Relaxed structures from a DFT study of gaseous Me2SO; name: dimethyl sulfoxide

They can include metastable forms and fragments. An ion may have rearranged or come apart. Learned potentials proposed many of the starting structures.

The neutral form of the molecule with SMILES CS(C)=O (2 C, 6 H, 1 O and 1 S atoms, singlet), relaxed in ωB97X-D3(BJ):
10
pbc="F F F"
C 1.336 -0.168 0.167
S -0.257 -0.998 0.111
C -1.259 0.494 0.115
O -0.379 -1.587 -1.245
H 1.42 0.497 -0.694
H 2.1 -0.944 0.112
H 1.437 0.385 1.104
H -0.982 1.109 -0.743
H -1.119 1.036 1.052
H -2.298 0.176 0.022

The cation of the molecule with SMILES CS(C)=O (2 C, 6 H, 1 O and 1 S atoms, charge +1, doublet), relaxed in ωB97X-D3(BJ):
10
pbc="F F F"
C 1.442 -0.185 0.161
S -0.213 -0.82 0.031
C -1.357 0.539 0.09
O -0.399 -1.656 -1.153
H 1.61 0.496 -0.676
H 2.11 -1.047 0.114
H 1.526 0.324 1.123
H -1.135 1.205 -0.746
H -1.228 1.037 1.053
H -2.356 0.108 0.003

The neutral form of the molecule with SMILES C[S]=O (1 C, 3 H, 1 O and 1 S atoms, doublet), relaxed in ωB97X-D3(BJ):
6
pbc="F F F"
C -0.545 0.01 -0.008
S 1.06 -0.774 -0.183
O 2.072 0.282 0.115
H -1.312 -0.739 -0.216
H -0.653 0.386 1.011
H -0.623 0.835 -0.718

The cation of the molecule with SMILES C[S]=O (1 C, 3 H, 1 O and 1 S atoms, charge +1, singlet), relaxed in ωB97X-D3(BJ):
6
pbc="F F F"
C -0.524 0.088 -0.02
S 1.039 -0.48 -0.533
O 2.028 -0.155 0.445
H -1.188 -0.79 -0.027
H -0.473 0.578 0.953
H -0.881 0.759 -0.818

The anion of the molecule with SMILES C[S]=O (1 C, 3 H, 1 O and 1 S atoms, charge -1, singlet), relaxed in ωB97X-D3(BJ):
6
pbc="F F F"
C -0.542 0.018 -0.015
S 1.044 -0.838 -0.198
O 2.115 0.254 0.152
H -1.345 -0.693 -0.246
H -0.668 0.387 1.01
H -0.604 0.871 -0.702

The neutral form of the molecule with SMILES [CH2]S(C)=O (2 C, 5 H, 1 O and 1 S atoms, doublet), relaxed in ωB97X-D3(BJ):
9
pbc="F F F"
C 1.375 0.411 -0.377
S 0.242 0.193 0.893
C -1.226 -0.161 -0.096
O 0.566 -1.016 1.679
H 1.189 1.198 -1.1
H 2.382 0.064 -0.188
H -2.054 -0.267 0.605
H -1.412 0.669 -0.778
H -1.061 -1.091 -0.639

The cation of the molecule with SMILES [CH2]S(C)=O (2 C, 5 H, 1 O and 1 S atoms, charge +1, singlet), relaxed in ωB97X-D3(BJ):
9
pbc="F F F"
C 0.622 -0.297 0.015
S 0.874 1.241 0.786
C -0.8 -0.157 -0.618
O 0.626 1.15 2.191
H 1.384 -0.379 -0.77
H 0.694 -1.106 0.745
H -1.569 -0.143 0.154
H -0.893 0.727 -1.253
H -0.938 -1.036 -1.25

The anion of the molecule with SMILES [CH2]S(C)=O (2 C, 5 H, 1 O and 1 S atoms, charge -1, singlet), relaxed in ωB97X-D3(BJ):
9
pbc="F F F"
C -1.387 -0.447 0.383
S -0.394 0.173 -0.837
C 1.215 -0.205 -0.098
O -0.298 1.691 -0.972
H -1.286 0.087 1.336
H -2.42 -0.504 0.032
H 1.345 -1.285 -0.028
H 1.993 0.249 -0.716
H 1.232 0.242 0.901
